Relaxed structures from a DFT study of an ordered monolayer of the phosphonic acid C6H6F9O3P (R-PO(OH)2 → RPO3H* + ½ H2, R = 1H,1H,2H,2H-perfluorohexyl) on bare Mo(110)

They can include metastable forms, forms that only their symmetry keeps from distorting, and reference structures, such as a clean host or a free molecule. Many lattices were held, and may come from another functional. Learned potentials proposed many of the starting structures, and made any amorphous part.

A slab (6 C, 9 F, 5 H, 16 Mo, 3 O and 1 P atoms), relaxed in rev-vdW-DF2 with the first 8 atoms held:
40
Lattice="5.4456 0 0 -1.8152 5.1342 0 0 0 36" pbc="T T F"
Mo 0.908 1.284 1
Mo 3.63 1.284 1
Mo 0 3.851 1
Mo 2.723 3.851 1
Mo 0 0 3.223
Mo 2.723 0 3.223
Mo -0.908 2.567 3.223
Mo 1.815 2.567 3.223
Mo 0.907 1.285 5.447
Mo 3.631 1.283 5.455
Mo 2.724 3.85 5.458
Mo -0.001 3.852 5.467
Mo -0.013 0.048 7.579
Mo 2.726 0.005 7.648
Mo 1.827 2.526 7.576
Mo 4.538 2.559 7.648
O 1.426 3.822 9.511
O 4.035 3.873 9.477
P 2.738 3.819 10.303
H 2.549 1.508 10.813
O 2.7 5.1 11.262
C 2.763 2.403 11.42
H -0.052 0.188 11.64
H 3.796 2.303 11.787
H 0.752 2.692 12.223
C 1.788 2.575 12.586
F 1.265 0.259 12.916
H 2.024 3.481 13.169
C 1.824 1.395 13.532
F 3.104 1.032 13.857
F -0.126 2.29 14.544
C 1.054 1.667 14.863
F 3.481 4.757 15.076
F 1.813 2.537 15.597
C 0.73 0.427 15.748
F 0.07 4.868 15.972
F 4.416 1.485 17
C 0.091 0.74 17.141
F 3.392 4.702 17.73
F 0.96 1.398 17.936

A slab (6 C, 9 F, 5 H, 16 Mo, 3 O and 1 P atoms), relaxed in rev-vdW-DF2 with the first 8 atoms held:
40
Lattice="5.4456 0 0 -1.8152 5.1342 0 0 0 36" pbc="T T F"
Mo 0.908 1.284 1
Mo 3.63 1.284 1
Mo 0 3.851 1
Mo 2.723 3.851 1
Mo 0 0 3.223
Mo 2.723 0 3.223
Mo -0.908 2.567 3.223
Mo 1.815 2.567 3.223
Mo -0.007 3.872 5.428
Mo 0.892 1.292 5.485
Mo 3.641 1.275 5.466
Mo 2.734 3.848 5.464
Mo 1.8 2.526 7.532
Mo 2.69 0.043 7.649
Mo -0.921 2.621 7.717
Mo -1.755 5.03 7.651
O 2.24 4.984 9.399
O -0.735 2.293 9.852
H 1.934 1.342 10.061
P 4.036 1.042 10.42
O 2.526 1.293 10.877
H -1.473 5.099 11.526
C 4.88 0.475 11.897
H 1.807 3.829 12.16
H -0.241 1.353 12.475
C 2.216 4.662 12.755
H 3.189 0.071 13.212
F 4.017 3.206 13.319
C 3.073 4.073 13.86
F 1.678 2.216 14.271
F -1.664 5.06 14.502
C 2.256 3.28 14.922
F 1.255 4.093 15.385
F 3.973 1.833 15.704
C 3.047 2.735 16.153
F 1.451 1.025 16.722
F 3.697 3.76 16.773
C 2.185 2.026 17.249
F 1.357 2.907 17.851
F 3.021 1.51 18.179

A slab (6 C, 9 F, 5 H, 16 Mo, 3 O and 1 P atoms), relaxed in rev-vdW-DF2 with the first 8 atoms held:
40
Lattice="-5.4456 0 0 -0.9076 -5.1342 0 0 0 36" pbc="T T F"
Mo -5.446 -3.851 1
Mo -2.723 -3.851 1
Mo -3.63 -1.284 1
Mo -0.908 -1.284 1
Mo -4.538 -2.567 3.223
Mo -1.815 -2.567 3.223
Mo -2.723 0 3.223
Mo 0 0 3.223
Mo -2.731 -3.84 5.444
Mo -5.456 -3.852 5.462
Mo -3.61 -1.295 5.469
Mo -0.906 -1.282 5.468
Mo -0.951 -5.115 7.55
Mo -4.535 -2.554 7.605
Mo -2.742 -0.019 7.642
Mo -1.767 -2.595 7.693
O -1.824 -2.432 9.878
O -3.162 -0.181 9.855
O -4.378 -2.454 9.978
H -4.3 -3.439 10.148
P -3.013 -1.622 10.364
H -1.406 -0.064 12.126
C -3.029 -1.544 12.165
H -3.892 -0.916 12.44
H -3.202 -2.548 12.584
H -0.915 -1.689 12.671
C -1.724 -0.944 12.712
F -3.732 -4.576 14.182
F -1.065 -4.081 14.169
C -1.93 -0.503 14.15
F -5.164 -1.051 14.752
F -2.476 -1.527 14.885
C -0.633 -0.037 14.865
C -1.668 -4.795 16.378
F -5.253 -3.281 16.449
F -2.556 -3.768 16.501
C -5.795 -4.345 17.079
F -1.22 -0.744 17.068
F -3.995 -0.223 17.104
F -6.083 -3.992 18.352

A slab (6 C, 9 F, 5 H, 20 Mo, 3 O and 1 P atoms), relaxed in rev-vdW-DF2 with the first 10 atoms held:
44
Lattice="-6.3532 2.5671 0 -0.9076 -5.1342 0 0 0 36" pbc="T T F"
Mo -2.723 -3.851 1
Mo -6.353 -1.284 1
Mo -3.63 -1.284 1
Mo -0.908 -1.284 1
Mo -4.538 1.284 1
Mo -4.538 -2.567 3.223
Mo -1.815 -2.567 3.223
Mo -5.446 0 3.223
Mo -2.723 0 3.223
Mo 0 0 3.223
Mo -0.923 -1.294 5.448
Mo -4.522 1.295 5.448
Mo -2.735 -3.84 5.455
Mo -6.352 -1.284 5.459
Mo -3.622 -1.294 5.451
Mo -0.941 -5.11 7.519
Mo -5.404 -0.023 7.523
Mo -2.726 0.009 7.608
Mo -4.489 -2.626 7.712
Mo -1.863 -2.49 7.7
O -6.737 -0.035 9.398
O -5.941 -2.486 9.455
P -6.465 -1.284 10.278
H -2.119 -4.617 10.446
H -4.518 -0.233 10.929
O -1.413 -4.292 11.069
C -5.3 -0.742 11.524
H -4.29 -2.664 11.798
H -5.813 0.026 12.125
F -2.541 -0.824 12.253
C -4.68 -1.831 12.407
H -5.407 -2.234 13.128
C -3.508 -1.223 13.159
F -2.468 -3.319 13.526
F -3.908 -0.088 13.843
F -0.629 -1.259 14.001
C -2.835 -2.177 14.189
C -1.573 -1.624 14.927
F -3.775 -2.502 15.131
F -6.745 -1.134 15.235
F -1.925 -0.527 15.655
C -0.868 -2.622 15.904
F -6.177 0.582 16.48
F -1.71 -3.041 16.869

A slab (6 C, 9 F, 5 H, 20 Mo, 3 O and 1 P atoms), relaxed in rev-vdW-DF2 with the first 10 atoms held:
44
Lattice="-6.3532 2.5671 0 -0.9076 -5.1342 0 0 0 36" pbc="T T F"
Mo -2.723 -3.851 1
Mo -6.353 -1.284 1
Mo -3.63 -1.284 1
Mo -0.908 -1.284 1
Mo -4.538 1.284 1
Mo -4.538 -2.567 3.223
Mo -1.815 -2.567 3.223
Mo -5.446 0 3.223
Mo -2.723 0 3.223
Mo 0 0 3.223
Mo -2.727 -3.842 5.43
Mo -0.911 -1.276 5.447
Mo -6.344 -1.29 5.45
Mo -3.638 -1.275 5.473
Mo -4.521 1.265 5.473
Mo -0.038 -0.032 7.545
Mo -4.488 -2.568 7.621
Mo -1.814 -2.573 7.551
Mo -5.536 -0.034 7.619
Mo -2.67 0.03 7.703
O -5.071 -1.334 9.457
O -2.857 -0.012 9.866
P -4.017 -0.798 10.457
H -2.897 -2.861 10.733
C -3.409 -2.182 11.441
O -4.756 0.206 11.464
H -5.686 -0.054 11.64
H -4.272 -2.732 11.85
H -1.707 -0.999 12.118
F -0.949 -3.492 12.246
C -2.464 -1.682 12.54
C -1.727 -2.822 13.201
H -3.013 -1.126 13.316
F -2.585 -3.763 13.722
F -6.277 1.155 13.796
F -5.57 -1.592 14.112
C -0.774 -2.346 14.341
C -6.253 -0.861 15.051
F -1.543 -1.732 15.292
F -4.221 0.386 15.378
F -7.07 -1.697 15.751
C -5.176 -0.307 16.042
F -4.589 -1.356 16.661
F -5.734 0.495 16.971

A slab (6 C, 9 F, 5 H, 20 Mo, 3 O and 1 P atoms), relaxed in rev-vdW-DF2 with the first 10 atoms held:
44
Lattice="-6.3532 2.5671 0 -0.9076 -5.1342 0 0 0 36" pbc="T T F"
Mo -2.723 -3.851 1
Mo -6.353 -1.284 1
Mo -3.63 -1.284 1
Mo -0.908 -1.284 1
Mo -4.538 1.284 1
Mo -4.538 -2.567 3.223
Mo -1.815 -2.567 3.223
Mo -5.446 0 3.223
Mo -2.723 0 3.223
Mo 0 0 3.223
Mo -4.564 1.275 5.437
Mo -2.717 -3.838 5.457
Mo -6.354 -1.274 5.459
Mo -3.643 -1.276 5.461
Mo -0.885 -1.305 5.458
Mo -2.692 0.042 7.466
Mo -4.565 -2.538 7.561
Mo -6.318 2.541 7.582
Mo -1.763 -2.621 7.685
Mo -5.534 0.032 7.802
O -3.24 -2.364 9.396
O -4.933 -0.444 9.83
H -1.685 -0.317 9.789
P -3.678 -1.171 10.303
O -2.465 -0.143 10.419
H -4.929 -2.422 11.818
H -2.563 -3.466 11.876
C -4.01 -1.822 11.946
F -0.848 -1.605 12.159
C -2.935 -2.712 12.588
H -4.276 -0.975 12.593
C -1.74 -1.962 13.151
H -3.403 -3.26 13.421
F -6.884 -1.385 13.547
F -2.133 -0.791 13.782
F -5.166 0.81 13.884
C -0.948 -2.812 14.192
C -6.054 0.423 14.857
F -1.803 -3.172 15.2
F -4.787 -1.596 15.238
F -6.45 1.525 15.552
C -5.256 -0.484 15.854
F -4.199 0.223 16.318
F -6.023 -0.855 16.898

A slab (6 C, 9 F, 5 H, 24 Mo, 3 O and 1 P atoms), relaxed in rev-vdW-DF2 with the first 12 atoms held:
48
Lattice="0 7.7012 0 -5.4456 0 0 0 0 36" pbc="T T F"
Mo -4.538 1.284 1
Mo -1.815 1.284 1
Mo -2.723 3.851 1
Mo 0 3.851 1
Mo -3.63 6.418 1
Mo -0.908 6.418 1
Mo -2.723 0 3.223
Mo 0 0 3.223
Mo -3.63 2.567 3.223
Mo -0.908 2.567 3.223
Mo -4.538 5.134 3.223
Mo -1.815 5.134 3.223
Mo -0.015 3.845 5.442
Mo -4.528 1.282 5.47
Mo -1.819 1.298 5.452
Mo -2.741 3.855 5.475
Mo -3.621 6.415 5.463
Mo -0.902 6.409 5.459
Mo -5.385 0.035 7.552
Mo -3.64 2.547 7.607
Mo -0.924 2.568 7.602
Mo -1.75 5.148 7.608
Mo -2.724 0.018 7.651
Mo -4.584 5.131 7.708
O -2.145 6.439 9.408
O -4.327 5.159 9.826
H -4.169 0.421 10.08
P -3.315 6.152 10.417
O -3.966 7.527 10.866
H -0.973 4.372 11.006
H -2.459 3.419 11.281
C -1.817 4.21 11.7
C -2.611 5.507 11.931
F -4.771 2.624 12.214
F -1.216 1.467 12.281
H -1.968 6.3 12.348
H -3.444 5.339 12.634
C -0.462 2.392 12.954
C -1.256 3.731 13.025
F -0.388 4.678 13.54
F -3.448 0.717 13.647
F -5.285 7.215 13.63
F -2.27 3.578 13.949
C -4.619 0.5 14.277
C -0.046 1.791 14.34
F -1.166 1.459 15.046
F -4.788 2.725 15.04
F -4.361 0.086 15.537

A slab (6 C, 9 F, 5 H, 24 Mo, 3 O and 1 P atoms), relaxed in rev-vdW-DF2 with the first 12 atoms held:
48
Lattice="5.4456 0 0 -2.7228 7.7012 0 0 0 36" pbc="T T F"
Mo 0.908 1.284 1
Mo 3.63 1.284 1
Mo 0 3.851 1
Mo 2.723 3.851 1
Mo -0.908 6.418 1
Mo 1.815 6.418 1
Mo 0 0 3.223
Mo 2.723 0 3.223
Mo -0.908 2.567 3.223
Mo 1.815 2.567 3.223
Mo -1.815 5.134 3.223
Mo 0.908 5.134 3.223
Mo 3.64 1.294 5.44
Mo 2.703 3.852 5.447
Mo 0.929 1.272 5.463
Mo -0.023 3.853 5.46
Mo -0.893 6.41 5.472
Mo 1.816 6.42 5.474
Mo -0.008 0.026 7.542
Mo 1.815 2.545 7.562
Mo 4.531 2.57 7.564
Mo 0.925 5.094 7.615
Mo 2.728 0.009 7.698
Mo 3.625 5.143 7.685
O -0.122 7.52 9.845
O -1.695 5.402 9.911
O 0.815 5.129 10.006
H 1.743 5.43 10.211
P -0.435 6.131 10.389
H 3.797 0.088 12.06
F 1.411 1.303 12.238
C -0.476 6.221 12.196
H -1.537 6.317 12.478
H -0.146 5.246 12.584
C 0.362 7.375 12.791
F 3.956 2.381 13.011
F 1.899 3.963 13.051
C 2.189 0.803 13.262
H 0.933 7.033 13.667
C 2.971 1.999 13.884
F 1.315 0.325 14.229
C 2.113 3.264 14.213
F 0.906 2.891 14.725
F -1.447 4.608 14.866
F 3.567 1.561 15.04
C 2.745 4.259 15.239
F 1.982 5.382 15.274
F 2.781 3.732 16.476
